Relaxed structures: I-42d CdGeAs2(100) on P42/mbc PdSe(001)

2 cells of CdGeAs2(100) on 1 of PdSe(001), with [001] along [100]; the film is strained by +3.4% and −2.3% in the plane and −0.4% along its normal. The learned potential PET-MAD placed the film on the substrate, for up to three pairs of terminations. DFT then relaxed up to 6 Å on each side of the interface, with the rest of the substrate held and the rest of the film rigid, and the same atoms of each slab alone.

The interface (64 As, 32 Cd, 32 Ge, 84 Pd and 84 Se atoms), relaxed in r2SCAN+rVV10:
296
Lattice="11.6486 0 0 0 11.6486 0 0 0 61.44" pbc="T T F"
Pd 10.362 0.346 6.926
Pd 1.305 11.258 6.94
Pd 8.45 2.613 7.291
Pd 3.193 8.982 7.303
Se 1.117 4.652 8.015
Se 7.827 4.783 8.046
Se 10.528 6.954 8.024
Se 2.097 1.542 8.086
Se 3.822 6.82 8.068
Se 9.543 10.087 8.088
Se 6.909 1.041 8.228
Se 4.728 10.583 8.203
Se 4.578 3.84 8.334
Pd 10.295 4.548 8.281
Pd 1.351 7.054 8.296
Se 7.072 7.784 8.333
Pd 4.485 1.405 8.396
Pd 7.15 10.222 8.377
Se 10.492 2.104 8.473
Se 1.147 9.497 8.48
Pd 2.668 4.202 9.882
Pd 8.984 7.452 9.884
Pd 8.55 1.649 9.983
Pd 6.356 4.334 9.965
Pd 5.296 7.303 9.973
Pd 3.091 9.992 9.974
Pd 0.622 1.546 10.052
Pd 11.021 10.093 10.053
Se 4.518 3.783 11.505
Se 7.135 7.867 11.507
Se 10.388 2.063 11.585
Se 1.26 9.584 11.585
Se 6.963 1.124 11.715
Pd 4.521 1.325 11.682
Pd 10.325 4.515 11.728
Se 1.119 4.692 11.685
Se 10.53 6.956 11.688
Pd 1.322 7.13 11.725
Pd 7.124 10.322 11.69
Se 4.683 10.523 11.704
Se 2.105 1.283 11.932
Se 7.883 4.546 11.896
Se 3.765 7.102 11.898
Se 9.54 10.367 11.934
Pd 10.135 0.525 13.466
Pd 7.484 2.697 13.466
Pd 1.66 3.127 13.466
Pd 4.311 5.299 13.466
Pd 7.338 6.35 13.466
Pd 9.989 8.522 13.466
Pd 4.165 8.951 13.466
Pd 1.513 11.123 13.466
Se 2.063 1.281 15.047
Se 7.888 4.544 15.047
Se 3.761 7.105 15.047
Se 9.585 10.368 15.047
Se 6.948 1.124 15.223
Pd 4.51 1.314 15.223
Pd 10.335 4.51 15.223
Se 1.124 4.7 15.223
Se 10.525 6.948 15.223
Pd 1.314 7.138 15.223
Pd 7.138 10.335 15.223
Se 4.7 10.525 15.223
Se 10.368 2.063 15.398
Se 4.544 3.761 15.398
Se 7.105 7.888 15.398
Se 1.281 9.585 15.398
Pd 0.525 1.513 16.979
Pd 8.522 1.66 16.979
Pd 2.697 4.165 16.979
Pd 6.35 4.311 16.979
Pd 5.299 7.338 16.979
Pd 8.951 7.484 16.979
Pd 3.127 9.989 16.979
Pd 11.123 10.135 16.979
Se 10.368 2.063 18.56
Se 4.544 3.761 18.56
Se 7.105 7.888 18.56
Se 1.281 9.585 18.56
Se 6.948 1.124 18.735
Pd 4.51 1.314 18.735
Pd 10.335 4.51 18.735
Se 1.124 4.7 18.735
Se 10.525 6.948 18.735
Pd 1.314 7.138 18.735
Pd 7.138 10.335 18.735
Se 4.7 10.525 18.735
Se 2.063 1.281 18.911
Se 7.888 4.544 18.911
Se 3.761 7.105 18.911
Se 9.585 10.368 18.911
Pd 10.135 0.525 20.492
Pd 7.484 2.697 20.492
Pd 1.66 3.127 20.492
Pd 4.311 5.299 20.492
Pd 7.338 6.35 20.492
Pd 9.989 8.522 20.492
Pd 4.165 8.951 20.492
Pd 1.513 11.123 20.492
Se 2.063 1.281 22.073
Se 7.888 4.544 22.073
Se 3.761 7.105 22.073
Se 9.585 10.368 22.073
Se 6.948 1.124 22.248
Pd 4.51 1.314 22.248
Pd 10.335 4.51 22.248
Se 1.124 4.7 22.248
Se 10.525 6.948 22.248
Pd 1.314 7.138 22.248
Pd 7.138 10.335 22.248
Se 4.7 10.525 22.248
Se 10.368 2.063 22.423
Se 4.544 3.761 22.423
Se 7.105 7.888 22.423
Se 1.281 9.585 22.423
Pd 0.525 1.513 24.005
Pd 8.522 1.66 24.005
Pd 2.697 4.165 24.005
Pd 6.35 4.311 24.005
Pd 5.299 7.338 24.005
Pd 8.951 7.484 24.005
Pd 3.127 9.989 24.005
Pd 11.123 10.135 24.005
Se 10.367 2.105 25.531
Se 4.537 3.661 25.51
Se 7.109 7.956 25.551
Se 1.29 9.546 25.58
Pd 1.325 7.096 25.707
Pd 4.457 1.25 25.848
Se 6.917 1.163 25.783
Pd 10.349 4.531 25.772
Se 10.545 6.957 25.762
Pd 7.132 10.371 25.834
Se 4.675 10.464 25.834
Se 1.151 4.638 25.874
Se 7.887 4.634 25.897
Se 3.767 7.057 25.873
Se 9.592 10.34 25.911
Se 1.999 1.246 26.074
Pd 10.185 0.535 27.38
Pd 4.272 5.16 27.363
Pd 7.307 2.825 27.494
Pd 7.435 6.516 27.49
Pd 10.046 8.552 27.526
Pd 4.154 8.826 27.559
Pd 1.505 10.987 27.608
Pd 1.573 3.047 27.755
Se 7.877 4.691 28.987
Se 3.687 6.844 29.014
Se 9.732 10.471 29.023
Pd 7.235 10.5 29.066
Se 1.88 1.101 29.241
Pd 4.356 1.142 29.186
Se 9.907 2.133 29.186
Se 4.069 3.567 29.181
Pd 10.291 4.545 29.194
Se 6.784 1.313 29.27
Se 10.59 6.958 29.321
Se 4.741 10.375 29.314
Se 7.234 8.054 29.431
Pd 1.346 6.955 29.546
Se 1.422 9.426 29.622
Se 1.027 4.497 29.73
Pd 5.125 5.29 30.627
Pd 5.009 8.011 30.75
As 9.186 8.04 30.96
As 10.785 1.169 31.182
As 7.304 4.324 31.371
Pd 3.125 9.979 31.446
As 7.005 10.936 31.534
Pd 5.565 1.266 31.783
Cd 0.398 10.254 31.93
Cd 2.849 0.934 32.04
Ge 4.728 3.446 32.12
Cd 11.538 3.561 32.069
Cd 2.966 7.02 32.199
Ge 8.432 6.259 32.442
Ge 8.858 0.572 32.553
Ge 5.846 9.027 32.692
As 7.135 1.964 33.57
As 10.143 5.048 33.702
As 4.131 10.446 33.725
As 3.829 4.891 33.771
As 1.109 7.982 33.837
As 10.266 10.72 33.83
As 1.295 2.05 33.91
As 7.218 7.609 34.028
Cd 5.688 0.488 35.216
Ge 11.555 6.354 35.242
Ge 11.57 0.5 35.282
Ge 2.733 3.385 35.319
Cd 8.669 3.475 35.26
Cd 5.534 6.13 35.326
Ge 2.715 9.164 35.263
Cd 8.687 9.296 35.347
As 1.315 4.843 36.591
As 1.315 10.667 36.591
As 10.047 1.795 36.76
As 4.23 2.063 36.763
As 10.047 7.619 36.76
As 4.23 7.888 36.763
As 7.138 4.844 36.94
As 7.138 10.668 36.94
Cd 2.747 0.479 38.248
Ge 8.607 0.475 38.248
Ge 5.671 3.385 38.248
Cd 11.528 3.382 38.243
Cd 2.747 6.303 38.248
Ge 8.607 6.299 38.248
Ge 5.671 9.209 38.248
Cd 11.528 9.206 38.243
As 7.139 1.93 39.558
As 7.139 7.755 39.558
As 4.223 4.707 39.727
As 10.054 4.976 39.73
As 4.223 10.531 39.727
As 10.054 10.8 39.73
As 1.313 1.932 39.907
As 1.313 7.756 39.907
Cd 5.704 0.47 41.21
Ge 11.496 0.473 41.215
Ge 2.783 3.387 41.216
Cd 8.571 3.391 41.215
Cd 5.704 6.294 41.21
Ge 11.496 6.297 41.215
Ge 2.783 9.211 41.216
Cd 8.571 9.216 41.215
As 1.315 4.843 42.526
As 1.315 10.667 42.526
As 10.047 1.795 42.694
As 4.23 2.063 42.697
As 10.047 7.619 42.694
As 4.23 7.888 42.697
As 7.138 4.844 42.874
As 7.138 10.668 42.874
Cd 2.747 0.479 44.182
Ge 8.607 0.475 44.183
Ge 5.671 3.385 44.182
Cd 11.528 3.382 44.177
Cd 2.747 6.303 44.182
Ge 8.607 6.299 44.183
Ge 5.671 9.209 44.182
Cd 11.528 9.206 44.177
As 7.139 1.93 45.493
As 7.139 7.755 45.493
As 4.223 4.707 45.661
As 10.054 4.976 45.664
As 4.223 10.531 45.661
As 10.054 10.8 45.664
As 1.313 1.932 45.841
As 1.313 7.756 45.841
Cd 5.704 0.47 47.145
Ge 11.496 0.473 47.15
Cd 8.571 3.391 47.149
Cd 5.704 6.294 47.145
Ge 11.496 6.297 47.15
Cd 8.571 9.216 47.149
Ge 2.783 3.387 47.15
Ge 2.783 9.211 47.15
As 1.315 4.843 48.46
As 1.315 10.667 48.46
As 10.047 1.795 48.629
As 4.23 2.063 48.632
As 10.047 7.619 48.629
As 4.23 7.888 48.632
As 7.138 4.844 48.809
As 7.138 10.668 48.809
Cd 11.382 3.552 50.012
Cd 11.382 9.376 50.012
Cd 2.877 0.351 50.136
Ge 5.724 3.36 50.133
Cd 2.877 6.175 50.136
Ge 5.724 9.184 50.133
Ge 8.586 0.438 50.163
Ge 8.586 6.262 50.163
As 1.322 2.079 51.373
As 1.322 7.903 51.373
As 7.199 1.942 51.561
As 7.199 7.766 51.561
As 4.295 4.545 51.698
As 10.126 5.121 51.696
As 4.295 10.37 51.698
As 10.126 10.945 51.696
Cd 9.512 2.786 52.744
Cd 9.512 8.61 52.744
Cd 5.133 0.884 52.878
Ge 11.499 0.973 52.943
Cd 5.133 6.708 52.878
Ge 11.499 6.797 52.943
Ge 2.522 3.413 53.002
Ge 2.522 9.238 53.002
As 1.544 5.534 54.355
As 1.544 11.359 54.355
As 3.224 1.54 54.57
As 3.224 7.365 54.57

The strained slab of I-42d CdGeAs2(100) alone (64 As, 32 Cd and 32 Ge atoms), relaxed in r2SCAN+rVV10:
128
Lattice="11.6486 0 0 0 11.6486 0 0 0 38.4" pbc="T T F"
As 9.071 2.317 7.337
As 9.072 8.14 7.336
As 7.403 4.172 7.561
As 7.406 9.996 7.559
Ge 8.383 0.459 8.915
Ge 8.384 6.282 8.915
Ge 5.677 2.914 8.962
Cd 10.972 2.981 9.015
Ge 5.679 8.739 8.961
Cd 10.972 8.805 9.015
Cd 3.692 1.091 9.115
Cd 3.692 6.915 9.116
As 4.287 4.578 10.188
As 10.139 5.137 10.222
As 4.287 10.402 10.188
As 10.139 10.961 10.222
As 1.386 1.929 10.334
As 1.386 7.753 10.334
As 7.14 1.782 10.516
As 7.141 7.606 10.516
Ge 2.775 3.426 11.747
Cd 8.694 3.509 11.747
Ge 2.776 9.25 11.747
Cd 8.694 9.333 11.747
Ge 11.579 0.507 11.77
Ge 11.579 6.332 11.77
Cd 5.553 0.287 11.876
Cd 5.553 6.111 11.876
As 1.342 4.856 13.092
As 1.342 10.68 13.092
As 10.073 1.808 13.26
As 4.256 2.077 13.263
As 10.073 7.632 13.26
As 4.256 7.901 13.263
As 7.164 4.857 13.44
As 7.164 10.681 13.44
Cd 2.774 0.492 14.748
Ge 8.634 0.488 14.749
Ge 5.698 3.398 14.748
Cd 11.555 3.395 14.743
Cd 2.774 6.316 14.748
Ge 8.634 6.312 14.749
Ge 5.698 9.222 14.748
Cd 11.555 9.219 14.743
As 7.166 1.944 16.059
As 7.166 7.768 16.059
As 4.249 4.72 16.227
As 10.081 4.989 16.23
As 4.249 10.545 16.227
As 10.081 10.813 16.23
As 1.34 1.945 16.407
As 1.34 7.769 16.407
Cd 5.731 0.483 17.711
Ge 11.522 0.486 17.716
Ge 2.81 3.4 17.716
Cd 8.598 3.404 17.715
Cd 5.731 6.307 17.711
Ge 11.522 6.31 17.716
Ge 2.81 9.224 17.716
Cd 8.598 9.229 17.715
As 1.342 4.856 19.026
As 1.342 10.68 19.026
As 10.073 1.808 19.195
As 4.256 2.077 19.198
As 10.073 7.632 19.195
As 4.256 7.901 19.198
As 7.164 4.857 19.375
As 7.164 10.681 19.375
Cd 2.774 0.492 20.683
Ge 8.634 0.488 20.684
Ge 5.698 3.398 20.683
Cd 11.555 3.395 20.678
Cd 2.774 6.316 20.683
Ge 8.634 6.312 20.684
Ge 5.698 9.222 20.683
Cd 11.555 9.219 20.678
As 7.166 1.944 21.993
As 7.166 7.768 21.993
As 4.249 4.72 22.162
As 10.081 4.989 22.165
As 4.249 10.545 22.162
As 10.081 10.813 22.165
As 1.34 1.945 22.342
As 1.34 7.769 22.342
Cd 5.731 0.483 23.645
Cd 8.598 3.404 23.65
Cd 5.731 6.307 23.645
Cd 8.598 9.229 23.65
Ge 11.522 0.486 23.65
Ge 2.81 3.4 23.651
Ge 11.522 6.31 23.65
Ge 2.81 9.224 23.651
As 1.342 4.856 24.961
As 1.342 10.68 24.961
As 10.073 1.808 25.129
As 4.256 2.077 25.132
As 10.073 7.632 25.129
As 4.256 7.901 25.132
As 7.164 4.857 25.309
As 7.164 10.681 25.309
Cd 11.409 3.565 26.513
Cd 11.409 9.389 26.513
Cd 2.903 0.364 26.637
Ge 5.75 3.373 26.634
Cd 2.903 6.188 26.637
Ge 5.75 9.198 26.634
Ge 8.613 0.451 26.663
Ge 8.613 6.275 26.663
As 1.348 2.092 27.873
As 1.348 7.916 27.873
As 7.226 1.955 28.062
As 7.226 7.779 28.062
As 4.322 4.558 28.199
As 10.152 5.134 28.197
As 4.322 10.383 28.199
As 10.152 10.958 28.197
Cd 9.538 2.799 29.245
Cd 9.538 8.623 29.245
Cd 5.159 0.897 29.378
Ge 11.526 0.986 29.444
Cd 5.159 6.722 29.378
Ge 11.526 6.81 29.444
Ge 2.548 3.426 29.503
Ge 2.548 9.251 29.503
As 1.571 5.547 30.856
As 1.571 11.372 30.856
As 3.251 1.554 31.071
As 3.251 7.378 31.071

The interface (64 As, 32 Cd, 32 Ge, 84 Pd and 84 Se atoms), relaxed in r2SCAN+rVV10:
296
Lattice="11.6486 0 0 0 11.6486 0 0 0 60.48" pbc="T T F"
Pd 10.362 0.346 6.809
Pd 1.305 11.258 6.823
Pd 8.45 2.613 7.175
Pd 3.193 8.982 7.187
Se 1.117 4.652 7.898
Se 7.827 4.783 7.93
Se 10.528 6.954 7.907
Se 2.097 1.542 7.969
Se 3.822 6.82 7.951
Se 9.543 10.087 7.971
Se 6.909 1.041 8.111
Se 4.728 10.583 8.086
Se 4.578 3.84 8.218
Pd 10.295 4.548 8.165
Pd 1.351 7.054 8.18
Se 7.072 7.784 8.216
Pd 4.485 1.405 8.279
Pd 7.15 10.222 8.26
Se 10.492 2.104 8.356
Se 1.147 9.497 8.364
Pd 2.668 4.202 9.765
Pd 6.356 4.334 9.848
Pd 8.984 7.452 9.767
Pd 0.622 1.546 9.935
Pd 8.55 1.649 9.866
Pd 5.296 7.303 9.857
Pd 3.091 9.992 9.858
Pd 11.021 10.093 9.936
Se 4.518 3.783 11.389
Se 7.135 7.867 11.39
Se 10.388 2.063 11.468
Se 1.26 9.584 11.468
Se 6.963 1.124 11.598
Pd 4.521 1.325 11.566
Pd 10.325 4.515 11.611
Se 1.119 4.692 11.569
Se 10.53 6.956 11.571
Pd 1.322 7.13 11.608
Pd 7.124 10.322 11.574
Se 4.683 10.523 11.588
Se 2.105 1.283 11.816
Se 7.883 4.546 11.779
Se 3.765 7.102 11.782
Se 9.54 10.367 11.818
Pd 10.135 0.525 13.35
Pd 7.484 2.697 13.35
Pd 1.66 3.127 13.35
Pd 4.311 5.299 13.35
Pd 7.338 6.35 13.35
Pd 9.989 8.522 13.35
Pd 4.165 8.951 13.35
Pd 1.513 11.123 13.35
Se 2.063 1.281 14.931
Se 7.888 4.544 14.931
Se 3.761 7.105 14.931
Se 9.585 10.368 14.931
Se 6.948 1.124 15.106
Pd 4.51 1.314 15.106
Pd 10.335 4.51 15.106
Se 1.124 4.7 15.106
Se 10.525 6.948 15.106
Pd 1.314 7.138 15.106
Pd 7.138 10.335 15.106
Se 4.7 10.525 15.106
Se 10.368 2.063 15.281
Se 4.544 3.761 15.281
Se 7.105 7.888 15.281
Se 1.281 9.585 15.281
Pd 0.525 1.513 16.862
Pd 8.522 1.66 16.862
Pd 2.697 4.165 16.862
Pd 6.35 4.311 16.862
Pd 5.299 7.338 16.862
Pd 8.951 7.484 16.862
Pd 3.127 9.989 16.862
Pd 11.123 10.135 16.862
Se 10.368 2.063 18.444
Se 4.544 3.761 18.444
Se 7.105 7.888 18.444
Se 1.281 9.585 18.444
Se 6.948 1.124 18.619
Pd 4.51 1.314 18.619
Pd 10.335 4.51 18.619
Se 1.124 4.7 18.619
Se 10.525 6.948 18.619
Pd 1.314 7.138 18.619
Pd 7.138 10.335 18.619
Se 4.7 10.525 18.619
Se 2.063 1.281 18.794
Se 7.888 4.544 18.794
Se 3.761 7.105 18.794
Se 9.585 10.368 18.794
Pd 10.135 0.525 20.375
Pd 7.484 2.697 20.375
Pd 1.66 3.127 20.375
Pd 4.311 5.299 20.375
Pd 7.338 6.35 20.375
Pd 9.989 8.522 20.375
Pd 4.165 8.951 20.375
Pd 1.513 11.123 20.375
Se 2.063 1.281 21.956
Se 7.888 4.544 21.956
Se 3.761 7.105 21.956
Se 9.585 10.368 21.956
Se 6.948 1.124 22.132
Pd 4.51 1.314 22.132
Pd 10.335 4.51 22.132
Se 1.124 4.7 22.132
Se 10.525 6.948 22.132
Pd 1.314 7.138 22.132
Pd 7.138 10.335 22.132
Se 4.7 10.525 22.132
Se 10.368 2.063 22.307
Se 4.544 3.761 22.307
Se 7.105 7.888 22.307
Se 1.281 9.585 22.307
Pd 0.525 1.513 23.888
Pd 8.522 1.66 23.888
Pd 2.697 4.165 23.888
Pd 6.35 4.311 23.888
Pd 5.299 7.338 23.888
Pd 8.951 7.484 23.888
Pd 3.127 9.989 23.888
Pd 11.123 10.135 23.888
Se 4.545 3.746 25.448
Se 7.11 7.903 25.438
Se 10.358 2.083 25.47
Se 1.281 9.597 25.473
Se 6.941 1.125 25.643
Pd 4.5 1.319 25.649
Se 1.12 4.725 25.647
Se 4.705 10.536 25.628
Pd 10.332 4.524 25.667
Se 10.509 6.975 25.691
Pd 1.304 7.152 25.666
Pd 7.14 10.335 25.684
Se 2.049 1.307 25.828
Se 7.88 4.5 25.795
Se 3.761 7.101 25.781
Se 9.591 10.368 25.855
Pd 4.413 5.288 27.346
Pd 7.346 6.363 27.316
Pd 4.114 8.961 27.341
Pd 9.948 0.591 27.421
Pd 7.461 2.688 27.42
Pd 1.57 3.17 27.424
Pd 1.548 11.126 27.404
Pd 10.03 8.558 27.484
Se 7.842 4.552 28.931
Pd 10.355 4.58 28.915
Se 3.783 7.09 28.887
Se 1.951 1.307 28.986
Pd 1.315 7.216 28.963
Pd 7.126 10.287 28.989
Se 9.574 10.441 29.012
Se 6.783 1.084 29.127
Pd 4.36 1.313 29.102
Se 1.097 4.739 29.201
Se 7.53 7.918 29.158
Se 4.539 10.473 29.204
Se 4.229 3.781 29.281
Se 10.552 6.977 29.294
Se 1.129 9.658 29.35
Se 10.256 2.129 29.371
Pd 5.471 8.294 30.33
Pd 6.141 4.18 30.744
Pd 3.017 9.368 30.957
Cd 0.309 0.872 31.148
Pd 8.942 3.499 31.14
Ge 7.259 1.644 31.501
Ge 6.084 6.45 31.725
Cd 0.78 6.981 31.699
As 5.148 2.54 32.32
As 8.276 11.243 32.344
As 2.132 4.875 32.413
As 1.927 10.953 32.492
As 8.04 5.269 32.732
As 4.593 8.454 32.656
As 10.578 8.564 32.654
As 10.603 2.548 32.774
Cd 3.426 1.001 33.933
Cd 6.516 9.913 33.87
Ge 0.562 4.051 34.016
Cd 3.215 6.612 34.048
Ge 9.436 6.914 34.048
Ge 9.322 0.912 34.09
Ge 0.518 9.762 34.078
Cd 6.366 3.834 34.272
As 10.756 5.407 35.405
As 7.816 8.142 35.434
As 10.794 11.216 35.433
As 1.992 2.627 35.481
As 2 8.452 35.529
As 7.921 2.233 35.591
As 4.955 11.223 35.63
As 4.896 5.417 35.707
Cd 0.544 1.02 37.003
Ge 6.405 1.016 37.004
Ge 3.469 3.926 37.003
Cd 9.326 3.923 36.998
Cd 0.544 6.844 37.003
Ge 6.405 6.84 37.004
Cd 9.326 9.747 36.998
Ge 3.469 9.75 37.003
As 4.937 2.471 38.314
As 4.937 8.296 38.314
As 2.02 5.248 38.482
As 7.851 5.517 38.485
As 2.02 11.072 38.482
As 7.851 11.341 38.485
As 10.759 2.473 38.662
As 10.759 8.297 38.662
Cd 3.502 1.011 39.966
Ge 9.293 1.014 39.971
Ge 0.581 3.928 39.971
Cd 6.369 3.932 39.97
Cd 3.502 6.835 39.966
Ge 9.293 6.838 39.971
Ge 0.581 9.752 39.971
Cd 6.369 9.757 39.97
As 10.761 5.384 41.281
As 10.761 11.208 41.281
As 7.844 2.336 41.45
As 7.844 8.16 41.45
As 2.027 2.604 41.453
As 2.027 8.429 41.453
As 4.935 5.385 41.63
As 4.935 11.209 41.63
Cd 0.544 1.02 42.938
Ge 6.405 1.016 42.938
Ge 3.469 3.926 42.938
Cd 9.326 3.923 42.933
Cd 0.544 6.844 42.938
Ge 6.405 6.84 42.938
Cd 9.326 9.747 42.933
Ge 3.469 9.75 42.938
As 4.937 2.471 44.248
As 4.937 8.296 44.248
As 2.02 5.248 44.417
As 7.851 5.517 44.42
As 2.02 11.072 44.417
As 7.851 11.341 44.42
As 10.759 2.473 44.597
As 10.759 8.297 44.597
Cd 3.502 1.011 45.9
Ge 9.293 1.014 45.905
Ge 0.581 3.928 45.906
Cd 6.369 3.932 45.905
Cd 3.502 6.835 45.9
Ge 9.293 6.838 45.905
Ge 0.581 9.752 45.906
Cd 6.369 9.757 45.905
As 10.761 5.384 47.216
As 10.761 11.208 47.216
As 7.844 2.336 47.384
As 2.027 2.604 47.387
As 7.844 8.16 47.384
As 2.027 8.429 47.387
As 4.935 5.385 47.564
As 4.935 11.209 47.564
Cd 0.544 1.02 48.872
Ge 6.405 1.016 48.873
Ge 3.469 3.926 48.872
Cd 9.326 3.923 48.867
Cd 0.544 6.844 48.872
Ge 6.405 6.84 48.873
Cd 9.326 9.747 48.867
Ge 3.469 9.75 48.872
As 4.954 2.487 50.217
As 4.954 8.312 50.217
As 2.026 5.234 50.336
As 2.026 11.059 50.336
As 7.856 5.52 50.355
As 7.856 11.344 50.355
As 10.732 2.473 50.451
As 10.732 8.297 50.451
Ge 9.286 1.065 51.839
Ge 0.491 3.95 51.76
Ge 9.286 6.889 51.839
Ge 0.491 9.774 51.76
Cd 3.488 1.036 51.867
Cd 6.519 3.824 51.936
Cd 3.488 6.861 51.867
Cd 6.519 9.648 51.936
As 11.03 5.678 53.143
As 11.03 11.503 53.143
As 1.774 2.578 53.391
Ge 3.437 4.181 53.366
As 1.774 8.402 53.391
Ge 3.437 10.005 53.366
As 7.741 1.996 53.471
As 7.741 7.82 53.471
As 5.14 5.559 53.66
As 5.14 11.383 53.66
Cd 9.359 3.879 53.756
Cd 9.359 9.703 53.756

The strained slab of I-42d CdGeAs2(100) alone (64 As, 32 Cd and 32 Ge atoms), relaxed in r2SCAN+rVV10:
128
Lattice="11.6486 0 0 0 11.6486 0 0 0 36" pbc="T T F"
Ge 7.328 1.77 6.61
Cd 0.435 1 7.838
Cd 0.511 6.79 7.853
As 4.641 8.454 7.86
As 2.128 4.898 8.136
Ge 6.372 7.088 8.122
As 2.059 10.761 8.09
As 8.072 5.526 8.204
As 5.685 1.73 8.303
As 7.536 0.053 8.399
As 10.485 8.602 8.441
As 10.432 2.81 8.467
Cd 3.306 0.841 9.69
Cd 3.308 6.75 9.698
Cd 6.455 3.922 9.781
Ge 0.568 4.003 9.771
Ge 9.364 6.902 9.846
Cd 6.227 9.626 9.773
Ge 0.535 9.848 9.773
Ge 9.272 1.108 9.851
As 10.725 11.271 11.131
As 2.033 2.625 11.227
As 10.772 5.416 11.152
As 1.992 8.485 11.247
As 7.844 8.177 11.276
As 7.859 2.365 11.353
As 4.914 5.412 11.379
As 4.906 11.226 11.41
Cd 0.54 1.043 12.746
Ge 6.401 1.038 12.747
Ge 3.465 3.948 12.746
Cd 9.322 3.946 12.741
Cd 0.54 6.867 12.746
Ge 6.401 6.863 12.747
Ge 3.465 9.773 12.746
Cd 9.322 9.77 12.741
As 4.933 2.494 14.057
As 4.933 8.318 14.057
As 2.016 5.271 14.225
As 7.847 5.539 14.229
As 2.016 11.095 14.225
As 7.847 11.364 14.229
As 10.755 2.495 14.405
As 10.755 8.32 14.405
Cd 3.497 1.033 15.709
Ge 9.289 1.036 15.714
Ge 0.576 3.951 15.714
Cd 6.365 3.955 15.713
Cd 3.497 6.858 15.709
Ge 9.289 6.861 15.714
Ge 0.576 9.775 15.714
Cd 6.365 9.779 15.713
As 10.757 5.406 17.024
As 10.757 11.231 17.024
As 7.84 2.359 17.193
As 2.023 2.627 17.196
As 7.84 8.183 17.193
As 2.023 8.451 17.196
As 4.931 5.408 17.373
As 4.931 11.232 17.373
Cd 0.54 1.043 18.681
Ge 6.401 1.038 18.681
Ge 3.465 3.948 18.681
Cd 9.322 3.946 18.676
Cd 0.54 6.867 18.681
Ge 6.401 6.863 18.681
Ge 3.465 9.773 18.681
Cd 9.322 9.77 18.676
As 4.933 2.494 19.991
As 4.933 8.318 19.991
As 2.016 5.271 20.16
As 7.847 5.539 20.163
As 2.016 11.095 20.16
As 7.847 11.364 20.163
As 10.755 2.495 20.34
As 10.755 8.32 20.34
Cd 3.497 1.033 21.643
Ge 9.289 1.036 21.648
Ge 0.576 3.951 21.649
Cd 6.365 3.955 21.648
Cd 3.497 6.858 21.643
Ge 9.289 6.861 21.648
Ge 0.576 9.775 21.649
Cd 6.365 9.779 21.648
As 10.757 5.406 22.959
As 10.757 11.231 22.959
As 7.84 2.359 23.127
As 2.023 2.627 23.13
As 7.84 8.183 23.127
As 2.023 8.451 23.13
As 4.931 5.408 23.307
As 4.931 11.232 23.307
Cd 0.54 1.043 24.615
Ge 6.401 1.038 24.616
Ge 3.465 3.948 24.615
Cd 9.322 3.946 24.61
Cd 0.54 6.867 24.615
Ge 6.401 6.863 24.616
Ge 3.465 9.773 24.615
Cd 9.322 9.77 24.61
As 4.95 2.51 25.96
As 4.95 8.334 25.96
As 2.022 5.257 26.079
As 7.851 5.543 26.098
As 2.022 11.081 26.079
As 7.851 11.367 26.098
As 10.728 2.495 26.194
As 10.728 8.319 26.194
Ge 0.486 3.972 27.503
Ge 0.486 9.797 27.503
Cd 3.483 1.059 27.61
Ge 9.282 1.088 27.582
Cd 3.483 6.883 27.61
Ge 9.282 6.912 27.582
Cd 6.514 3.847 27.679
Cd 6.514 9.671 27.679
As 11.025 5.701 28.886
As 11.025 11.525 28.886
As 1.77 2.601 29.134
Ge 3.433 4.203 29.109
As 1.77 8.425 29.134
Ge 3.433 10.028 29.109
As 7.737 2.019 29.214
As 7.737 7.843 29.214
As 5.136 5.582 29.403
As 5.136 11.406 29.403
Cd 9.355 3.902 29.499
Cd 9.355 9.726 29.499
